Relaxed crystal structures

LuZnPSe (P3m1), relaxed in r2SCAN:
{"group": "P3m1", "cell": {"a": 3.944, "c": 6.474}, "sites": [["Lu", "1a", 0, 0, 0], ["P", "1b", "1/3", "2/3", 0.2522], ["Zn", "1c", "2/3", "1/3", 0.3811], ["Se", "1c", "2/3", "1/3", 0.7581]]}

Lu2InN3 (P-3m1), relaxed in r2SCAN:
{"group": "P-3m1", "cell": {"a": 3.355, "c": 8.057}, "sites": [["In", "1a", 0, 0, 0], ["N", "2d", "1/3", "2/3", 0.1666], ["Lu", "2d", "2/3", "1/3", 0.3295], ["N", "1b", 0, 0, 0.5]]}

LuGaN2 (P3m1), relaxed in r2SCAN:
{"group": "P3m1", "cell": {"a": 3.311, "c": 5.392}, "sites": [["Lu", "1a", 0, 0, 0], ["N", "1b", "1/3", "2/3", 0.3122], ["Ga", "1c", "2/3", "1/3", 0.4687], ["N", "1c", "2/3", "1/3", 0.8122]]}

LiLu2NS2 (P-3m1), relaxed in r2SCAN:
{"group": "P-3m1", "cell": {"a": 3.597, "c": 8.992}, "sites": [["Li", "1a", 0, 0, 0], ["S", "2d", "1/3", "2/3", 0.1749], ["Lu", "2d", "2/3", "1/3", 0.3521], ["N", "1b", 0, 0, 0.5]]}

LaLuN2 (R-3m), relaxed in r2SCAN:
{"group": "R-3m", "cell": {"a": 3.536, "c": 17.532}, "sites": [["La", "3a", 0, 0, 0], ["Lu", "3b", 0, 0, 0.5], ["N", "6c", 0, 0, 0.2425]]}
